Relaxed structures: Ia-3 Pr2O3(100) on I4/mmm Ba2SnO4(001)

1 cell of Pr2O3(100) on 8 of Ba2SnO4(001), with [010] along [1-10]; the film is strained by +4.5% and +4.5% in the plane and −6.1% along its normal. The learned potential PET-MAD placed the film on the substrate, for up to three pairs of terminations. DFT then relaxed up to 6 Å on each side of the interface, with the rest of the substrate held and the rest of the film rigid, and the same atoms of each slab alone.

The strained slab of Ia-3 Pr2O3(100) alone (96 O and 64 Pr atoms), relaxed in r2SCAN+rVV10:
160
Lattice="8.2876 8.2876 0 -8.2876 8.2876 0 0 0 38.4" pbc="T T F"
O -0.317 6.351 7.463
Pr -0.476 4.546 8.745
Pr 0.114 12.261 8.694
Pr -0.25 8.042 8.897
Pr 8.124 8.378 9.195
O 0.092 2.343 9.556
O -0.497 14.204 9.567
O -2.316 8.118 9.838
O 1.902 8.39 9.844
O 1.926 12.379 9.805
O -2.346 4.277 9.889
O -0.399 10.524 9.899
O -4.378 11.097 10.15
O -0.075 6.157 10.361
O -6.733 8.16 10.511
O 6.343 8.421 10.476
Pr -2.601 10.126 11.105
Pr 2.004 2.171 11.171
Pr -2.376 6.287 11.246
Pr 1.917 10.323 11.163
Pr -2.037 2.401 11.292
Pr 1.682 14.236 11.31
Pr 6.144 6.237 11.356
Pr 2.004 6.619 11.358
O 4.04 10.286 12.239
O 1.779 4.345 12.29
O -4.531 6.298 12.299
O -2.111 12.323 12.284
O -0.166 1.852 12.643
O 4.088 6.46 12.596
O -0.282 14.763 12.628
O -1.992 8.198 12.696
O 1.575 8.435 12.691
O 1.666 12.293 12.798
O -2.13 4.262 12.882
O -4.463 10.169 12.875
Pr 3.941 4.13 13.535
Pr 3.93 12.455 13.641
Pr 0.048 3.905 13.912
Pr -4.071 8.077 13.941
Pr 3.702 8.595 13.934
Pr -0.448 12.645 13.95
Pr -0.208 8.306 14.288
Pr 8.079 8.306 14.26
O -0.327 6.032 15.03
O 5.811 8.178 15.025
O -6.224 8.43 15.027
O -0.096 10.577 15.029
O 2.157 4.09 15.223
O -4.281 5.947 15.227
O 3.861 10.663 15.229
O -2.575 12.521 15.223
O -0.325 2.169 15.586
O 1.946 8.186 15.596
O -2.361 8.425 15.595
O -0.091 14.441 15.584
Pr 1.865 2.089 16.577
Pr 1.642 5.98 16.587
Pr -2.281 6.236 16.579
Pr 6.01 6.232 16.579
Pr -6.203 6.488 16.57
Pr 5.786 10.121 16.567
Pr 1.861 10.377 16.579
Pr -2.06 10.63 16.587
O -2.203 4.041 17.559
O 3.82 6.313 17.569
O -4.234 10.295 17.573
O 1.782 12.57 17.562
O -0.282 6.52 17.926
O 6.299 8.231 17.934
O -6.721 8.377 17.933
O -0.132 10.092 17.929
O 1.664 4.036 18.131
O -4.235 6.433 18.129
O 3.818 10.175 18.128
O -2.082 12.573 18.131
Pr 3.935 4.161 18.896
Pr 3.935 12.447 18.867
Pr -0.473 4.391 19.205
Pr 4.197 8.073 19.214
Pr -4.616 8.536 19.217
Pr 0.054 12.219 19.205
Pr -0.208 8.306 19.524
Pr 8.079 8.306 19.552
O -0.096 2.289 20.293
O -2.477 8.178 20.288
O 2.064 8.43 20.29
O -0.327 14.32 20.293
O -2.575 4.233 20.486
O 4.007 5.947 20.491
O -4.427 10.663 20.492
O 2.157 12.377 20.487
O -0.091 6.153 20.848
O -0.325 10.457 20.85
O -6.341 8.186 20.86
O 5.927 8.425 20.859
Pr 1.861 2.09 21.843
Pr -2.278 6.232 21.843
Pr 6.007 6.236 21.843
Pr 2.085 6.488 21.834
Pr -2.502 10.121 21.831
Pr 1.865 10.377 21.841
Pr -2.06 2.342 21.851
Pr 1.642 14.268 21.851
O 1.782 4.282 22.826
O -4.468 6.313 22.832
O 4.054 10.295 22.836
O -2.203 12.329 22.823
O -0.132 1.804 23.193
O -1.988 8.231 23.197
O 1.567 8.377 23.197
O -0.282 14.808 23.19
O -2.082 4.285 23.395
O 4.053 6.433 23.393
O -4.47 10.175 23.391
O 1.664 12.323 23.395
Pr 3.935 4.159 24.131
Pr 3.935 12.448 24.16
Pr 0.054 3.931 24.469
Pr -4.09 8.073 24.478
Pr 3.671 8.536 24.481
Pr -0.473 12.679 24.468
Pr 8.092 8.314 24.789
Pr -0.214 8.342 24.886
O -0.097 10.579 25.532
O 5.864 8.219 25.556
O -6.211 8.435 25.661
O -2.56 12.562 25.719
O 2.152 4.086 25.753
O -4.219 5.973 25.828
O 3.871 10.607 25.78
O -0.331 5.992 25.863
O 1.952 8.114 26.113
O -2.417 8.382 26.142
O -0.044 14.458 26.14
O -0.286 2.194 26.17
Pr -6.257 6.488 27.147
Pr 1.758 5.905 27.153
Pr -2.36 6.223 27.155
Pr 6.053 6.185 27.195
Pr 5.762 10.091 27.15
Pr 1.821 2.152 27.283
Pr 1.735 10.28 27.279
Pr -1.976 10.604 27.352
O -2.612 4.066 28.056
O 2.15 12.588 28.052
O 3.789 6.343 28.198
O -0.189 9.602 28.234
O 1.866 4.081 28.589
O 6.04 8.201 28.553
O -4.165 10.187 28.636
O -2.311 12.619 28.597
O -6.47 8.371 28.65
O -4.085 6.551 28.865
O 3.673 10.157 28.905
Pr 3.885 12.379 29.351
Pr 3.982 4.39 29.661
Pr -4.706 8.463 29.811
Pr 4.279 7.959 29.869
O 4.137 6.141 31.019

The interface (48 Ba, 192 O, 64 Pr and 24 Sn atoms), relaxed in r2SCAN+rVV10:
328
Lattice="8.2876 8.2876 0 -8.2876 8.2876 0 0 0 53.76" pbc="T T F"
O -0.004 0.003 6.768
O -4.148 4.147 6.768
O -0.004 4.147 6.768
O 4.139 4.147 6.768
O -4.148 8.291 6.768
O -0.004 8.291 6.768
O 4.139 8.291 6.768
O -0.004 12.435 6.768
Ba -2.071 2.072 6.865
Ba 2.072 2.072 6.865
Ba -6.215 6.216 6.865
Ba -2.071 6.216 6.865
Ba 2.072 6.216 6.865
Ba 6.216 6.216 6.865
Ba -2.071 10.36 6.865
Ba 2.072 10.36 6.865
O -0.002 2.074 8.81
O -2.075 4.144 8.809
Sn -0.004 4.145 8.807
O 2.069 4.144 8.809
Sn 4.14 4.145 8.807
O -4.146 6.217 8.81
O -0.002 6.217 8.81
O 4.142 6.217 8.81
O -6.219 8.288 8.809
Sn -4.147 8.289 8.807
O -2.075 8.288 8.809
Sn -0.004 8.289 8.807
O 2.069 8.288 8.809
Sn 4.14 8.289 8.807
O 6.213 8.288 8.809
Sn 8.284 8.289 8.807
O -4.146 10.361 8.81
O -0.002 10.361 8.81
O 4.142 10.361 8.81
O -2.075 12.432 8.809
Sn -0.004 12.432 8.807
O 2.069 12.432 8.809
Sn 4.14 12.433 8.807
O -0.002 14.505 8.81
Ba 2.067 2.071 10.752
Ba -2.076 6.215 10.752
Ba 2.067 6.215 10.752
Ba 6.211 6.215 10.752
Ba -2.076 10.359 10.752
Ba 2.068 10.359 10.752
Ba 6.211 10.359 10.752
Ba 2.067 14.503 10.752
O -0.001 0.005 10.876
O -4.145 4.149 10.876
O -0.001 4.149 10.876
O 4.143 4.149 10.876
O -4.145 8.293 10.876
O -0.001 8.293 10.876
O 4.143 8.293 10.876
O -0.001 12.436 10.876
O -2.072 2.072 13.372
O 2.072 2.072 13.372
O -6.216 6.216 13.372
O -2.072 6.216 13.372
O 2.072 6.216 13.372
O 6.216 6.216 13.372
O -2.072 10.36 13.372
O 2.072 10.36 13.372
Ba 0 0 13.497
Ba -4.144 4.144 13.497
Ba 0 4.144 13.497
Ba 4.144 4.144 13.497
Ba -4.144 8.288 13.497
Ba 0 8.288 13.497
Ba 4.144 8.288 13.497
Ba 0 12.431 13.497
Sn -2.072 2.072 15.443
O 0 2.072 15.443
Sn 2.072 2.072 15.443
O -2.072 4.144 15.443
O 2.072 4.144 15.443
Sn -6.216 6.216 15.443
O -4.144 6.216 15.443
Sn -2.072 6.216 15.443
O 0 6.216 15.443
Sn 2.072 6.216 15.443
O 4.144 6.216 15.443
Sn 6.216 6.216 15.443
O -6.216 8.288 15.443
O -2.072 8.288 15.443
O 2.072 8.288 15.443
O 6.216 8.288 15.443
O -4.144 10.36 15.443
Sn -2.072 10.36 15.443
O 0 10.36 15.443
Sn 2.072 10.36 15.443
O 4.144 10.36 15.443
O -2.072 12.431 15.443
O 2.072 12.431 15.443
O 0 14.503 15.443
Ba 0 0 17.389
Ba -4.144 4.144 17.389
Ba 0 4.144 17.389
Ba 4.144 4.144 17.389
Ba -4.144 8.288 17.389
Ba 0 8.288 17.389
Ba 4.144 8.288 17.389
Ba 0 12.431 17.389
O -2.072 2.072 17.514
O 2.072 2.072 17.514
O -6.216 6.216 17.514
O -2.072 6.216 17.514
O 2.072 6.216 17.514
O 6.216 6.216 17.514
O -2.072 10.36 17.514
O 2.072 10.36 17.514
O -4.195 4.208 20.039
O -0.009 4.153 19.966
O -0.055 8.325 20.003
O 4.158 8.274 19.965
O -4.079 12.378 20.038
O 0.041 16.518 20.003
Ba 2.085 6.188 20.12
O -4.14 8.277 20.065
Ba 6.191 10.369 20.12
O -0.003 12.431 20.064
Ba -6.203 6.211 20.157
Ba -2.118 6.226 20.184
Ba -6.174 10.341 20.162
Ba -2.074 10.369 20.157
Ba 2.056 10.398 20.162
Ba -2.058 14.454 20.184
O -0.017 2.064 22.002
O -2.096 4.118 22.046
Sn -0.015 4.145 22.001
O 0.021 6.205 22.047
O 4.12 6.187 22.046
Sn -0.009 8.267 22.042
O 2.068 8.268 22.002
Sn 4.149 8.268 22.001
O 6.21 8.304 22.047
Sn 8.271 8.274 22.041
O 2.077 4.126 22.053
Sn -4.153 4.159 22.114
Sn -4.125 8.294 22.141
O -2.077 8.314 22.145
O 4.131 10.361 22.051
Sn -4.125 12.419 22.113
Sn 0.01 12.447 22.142
O 0.033 14.495 22.142
O -4.206 6.234 22.218
O -6.202 8.296 22.158
O -4.127 10.356 22.171
O 0.012 10.369 22.159
O -2.051 12.364 22.212
O 2.072 12.441 22.175
Ba -2.033 2.066 24.004
O -0.034 4.097 24.015
Ba 2.07 6.25 24.008
Ba -6.285 6.368 24.04
O 4.101 8.25 24.015
Ba -1.917 10.289 24.037
O -0.056 0.068 24.062
Ba 1.762 2.11 24.116
O 0.073 8.227 24.063
Ba 2.113 10.047 24.113
O 4.03 4.193 24.163
O -4.115 8.381 24.245
O 4.199 12.308 24.164
O 0.093 12.458 24.247
Ba -1.596 6.093 24.477
Ba 6.097 6.691 24.486
Pr 3.777 3.89 26.416
Pr 3.909 12.047 26.417
Pr -4.11 8.159 26.504
Pr -0.113 12.453 26.508
O 1.554 3.447 26.782
O 3.468 9.823 26.782
O -6.268 7.962 26.93
O -0.305 10.294 26.93
O -4.114 5.992 27.002
O -0.619 6.201 27.021
O 6.217 7.645 27.024
O -2.281 12.437 27.008
O 3.491 5.79 27.548
O -2.478 3.472 27.551
O -4.283 10.153 27.586
O 1.886 12.275 27.583
Pr 1.563 1.721 28.32
Pr 1.265 5.54 28.263
Pr 5.561 9.532 28.264
Pr 1.739 9.831 28.314
Pr -2.267 5.64 28.516
Pr 5.657 5.998 28.524
Pr -2.097 10.317 28.543
Pr 2.042 14.463 28.542
O -2.607 8.046 29.257
O -0.225 13.943 29.252
O -0.54 1.692 29.412
O 1.712 7.727 29.408
O 1.931 3.603 29.756
O 3.624 10.197 29.752
O -4.436 5.553 29.856
O -2.718 12.121 29.864
O -6.416 8.029 30.021
O -0.238 10.142 30.017
O -0.447 5.6 30.058
O 5.621 7.821 30.062
Pr -0.339 7.881 30.761
Pr 7.899 7.932 30.775
Pr -0.106 3.452 31.071
Pr -4.241 7.663 31.074
Pr 3.468 8.15 31.068
Pr -0.616 12.312 31.079
Pr -4.53 12.025 31.429
Pr 3.758 12.025 31.401
O -2.258 3.861 32.167
O 3.87 6.008 32.17
O -4.649 9.752 32.17
O 1.489 11.897 32.166
O -0.315 1.379 32.368
O -2.165 7.809 32.364
O 1.391 7.952 32.364
O -0.461 14.382 32.37
O 1.605 3.857 32.736
O -4.647 5.888 32.727
O 3.874 9.872 32.725
O -2.376 11.905 32.737
Pr -2.457 5.809 33.718
Pr 1.906 6.062 33.728
Pr -2.68 9.699 33.728
Pr -6.603 9.955 33.72
Pr 1.688 9.951 33.72
Pr 6.05 10.207 33.711
Pr 1.464 13.84 33.708
Pr -2.461 14.096 33.72
O -0.268 5.727 34.713
O -6.525 7.761 34.7
O 5.748 8.001 34.703
O -0.502 10.032 34.71
O -2.755 3.809 35.074
O 3.834 5.524 35.07
O -4.604 10.239 35.067
O 1.977 11.951 35.075
O -0.269 1.864 35.27
O -2.658 7.755 35.272
O 1.884 8.004 35.272
O -0.504 13.895 35.268
Pr -0.387 7.88 36.038
Pr -0.387 16.166 36.008
Pr 4.019 7.65 36.346
Pr -4.795 8.111 36.346
Pr -0.651 3.967 36.358
Pr -0.125 11.792 36.355
Pr -4.53 12.025 36.665
Pr 3.757 12.025 36.693
O 1.489 3.61 37.429
O -4.418 6.008 37.434
O 3.639 9.752 37.434
O -2.258 12.149 37.431
O -0.461 6.095 37.633
O 6.123 7.809 37.628
O -6.897 7.952 37.627
O -0.315 9.667 37.632
O -2.376 3.617 38
O 3.641 5.888 37.991
O -4.413 9.872 37.989
O 1.605 12.145 38
Pr 1.464 5.553 38.972
Pr -2.461 5.809 38.984
Pr 5.607 9.699 38.992
Pr -6.6 9.951 38.984
Pr 1.685 9.955 38.983
Pr -2.237 10.207 38.975
Pr -2.457 14.096 38.982
Pr 1.906 14.349 38.992
O -0.502 1.744 39.973
O 1.763 7.761 39.964
O -2.54 8.001 39.967
O -0.268 14.014 39.977
O 1.977 3.663 40.338
O -4.454 5.524 40.334
O 3.684 10.239 40.331
O -2.755 12.096 40.338
O -0.504 5.607 40.532
O 5.63 7.755 40.536
O -6.404 8.004 40.536
O -0.269 10.152 40.534
Pr -0.387 7.878 41.272
Pr -0.387 16.168 41.301
Pr -0.125 3.504 41.619
Pr -4.268 7.65 41.61
Pr 3.492 8.111 41.609
Pr -0.651 12.255 41.621
Pr 3.751 12.053 41.941
Pr -4.508 12.024 41.963
O -4.608 9.761 42.607
O 1.491 11.948 42.596
O -2.267 3.907 42.805
O 3.925 5.995 42.819
O -0.384 1.415 42.935
O -2.186 7.695 42.905
O 1.43 7.865 42.928
O -0.585 14.364 42.913
O 1.579 3.956 43.278
O -4.637 5.925 43.29
O 3.969 9.832 43.27
O -2.354 11.915 43.297
Pr 1.995 6.062 44.296
Pr 1.713 10.15 44.342
Pr 6.076 10.268 44.276
Pr -2.589 5.882 44.38
Pr -2.743 9.732 44.4
Pr -6.408 9.979 44.355
Pr 1.463 13.814 44.389
Pr -2.389 13.968 44.397
O -6.802 7.798 45.257
O -0.469 9.753 45.257
O -4.562 10.522 45.386
O 2.244 11.99 45.381
O -2.273 3.858 45.803
O 0.039 5.841 45.779
O 3.885 6.004 45.818
O 5.869 8.31 45.773
O -2.372 7.667 45.865
O -0.595 14.182 45.867
O -0.008 2.008 46.009
O 2.025 8.252 46
Pr -0.369 8.073 46.599
Pr -0.193 16.184 46.602
Pr -0.492 3.95 46.876
Pr 3.975 7.798 46.87

The strained slab of Ia-3 Pr2O3(100) alone (96 O and 64 Pr atoms), relaxed in r2SCAN+rVV10:
160
Lattice="8.2876 8.2876 0 -8.2876 8.2876 0 0 0 34.56" pbc="T T F"
Pr -4.597 8.125 6.897
Pr 3.679 3.945 7.178
Pr 4.057 11.967 7.224
O -4.133 6.16 7.735
Pr -0.177 12.603 7.691
O 1.611 3.531 7.842
O 3.682 9.873 7.813
O -6.459 7.958 7.875
O -2.408 12.382 7.863
O -4.245 9.999 8.037
O -0.233 10.473 8.06
O -0.449 6.452 8.203
O 2.068 12.314 8.236
O 6.401 7.699 8.325
O 3.538 5.678 8.476
O -2.592 3.614 8.617
Pr 1.803 9.838 9.216
Pr 1.55 1.731 9.292
Pr 1.305 5.587 9.278
Pr 5.611 9.583 9.32
Pr -2.248 5.856 9.355
Pr -2.164 10.246 9.386
Pr 2.127 14.425 9.421
Pr 5.609 5.986 9.471
O -0.172 13.539 9.862
O -2.604 8.09 10.346
O -0.497 1.749 10.392
O 1.782 7.763 10.355
O 1.965 3.54 10.746
O 3.597 10.216 10.737
O -4.436 5.566 10.768
O -2.743 12.018 10.774
O -6.453 7.977 10.918
O -0.265 10.123 10.942
O -0.479 5.605 11.016
O 5.632 7.797 11.11
Pr -0.358 7.896 11.694
Pr 7.893 7.98 11.767
Pr -0.116 3.5 12.028
Pr -4.252 7.65 12.041
Pr 3.464 8.153 12.04
Pr -0.644 12.213 12.002
Pr 3.752 12.016 12.347
Pr -4.536 12.016 12.376
O -2.264 3.853 13.114
O 3.864 5.999 13.117
O -4.655 9.743 13.117
O 1.483 11.888 13.112
O -0.321 1.37 13.315
O -2.17 7.8 13.31
O 1.385 7.943 13.31
O -0.467 14.373 13.316
O 1.599 3.848 13.683
O -4.652 5.879 13.674
O 3.869 9.863 13.672
O -2.381 11.896 13.683
Pr -2.462 5.8 14.664
Pr 1.9 6.053 14.675
Pr -2.686 9.69 14.675
Pr -6.608 9.946 14.666
Pr 1.682 9.942 14.666
Pr 6.045 10.198 14.658
Pr 1.459 13.832 14.655
Pr -2.466 14.088 14.666
O -6.531 7.752 15.646
O 5.742 7.992 15.649
O -0.274 5.718 15.66
O -0.508 10.023 15.656
O -2.76 3.8 16.021
O 3.828 5.515 16.017
O -4.609 10.23 16.013
O 1.972 11.942 16.021
O -0.275 1.855 16.216
O -2.663 7.746 16.218
O 1.878 7.995 16.218
O -0.509 13.886 16.215
Pr -0.392 7.871 16.984
Pr -0.393 16.157 16.954
Pr -0.656 3.958 17.304
Pr 4.014 7.641 17.293
Pr -4.801 8.102 17.292
Pr -0.13 11.783 17.302
Pr -4.536 12.016 17.611
Pr 3.752 12.016 17.639
O 1.483 3.601 18.376
O -4.423 5.999 18.38
O 3.633 9.743 18.38
O -2.264 12.14 18.377
O -0.467 6.086 18.579
O 6.117 7.8 18.574
O -6.902 7.943 18.574
O -0.321 9.658 18.578
O -2.381 3.609 18.947
O 3.635 5.879 18.937
O -4.419 9.863 18.935
O 1.599 12.136 18.946
Pr 1.459 5.544 19.918
Pr -2.466 5.8 19.93
Pr 5.602 9.69 19.938
Pr -6.606 9.942 19.93
Pr 1.679 9.946 19.93
Pr -2.243 10.198 19.921
Pr -2.462 14.087 19.928
Pr 1.9 14.34 19.938
O -0.507 1.735 20.92
O 1.757 7.752 20.91
O -2.545 7.992 20.913
O -0.274 14.005 20.924
O 1.972 3.654 21.285
O -4.459 5.515 21.28
O 3.678 10.23 21.277
O -2.76 12.087 21.284
O -0.509 5.598 21.478
O 5.624 7.746 21.482
O -6.409 7.995 21.482
O -0.275 10.143 21.48
Pr -0.393 7.87 22.218
Pr -0.392 16.159 22.247
Pr -0.13 3.495 22.565
Pr -4.274 7.642 22.556
Pr 3.487 8.102 22.556
Pr -0.656 12.246 22.568
Pr -4.513 12.015 22.91
Pr 3.746 12.044 22.887
O 1.485 11.94 23.543
O -4.613 9.752 23.553
O -2.273 3.898 23.752
O 3.92 5.986 23.766
O -0.389 1.407 23.882
O -2.191 7.686 23.851
O 1.424 7.856 23.875
O -0.59 14.355 23.859
O 1.574 3.947 24.224
O -4.643 5.916 24.236
O 3.963 9.823 24.216
O -2.36 11.906 24.243
Pr 1.989 6.054 25.243
Pr 6.07 10.259 25.223
Pr -2.594 5.873 25.327
Pr -2.749 9.723 25.346
Pr -6.413 9.97 25.302
Pr 1.707 10.141 25.288
Pr 1.457 13.805 25.335
Pr -2.395 13.96 25.343
O -6.808 7.789 26.203
O -0.474 9.744 26.204
O -4.568 10.514 26.332
O 2.238 11.981 26.327
O -2.279 3.849 26.749
O 0.033 5.832 26.725
O 5.864 8.301 26.72
O 3.879 5.995 26.764
O -2.378 7.659 26.812
O -0.601 14.173 26.813
O 2.019 8.243 26.946
O -0.014 1.999 26.955
Pr -0.375 8.065 27.546
Pr -0.199 16.175 27.548
Pr -0.498 3.942 27.823
Pr 3.97 7.79 27.816
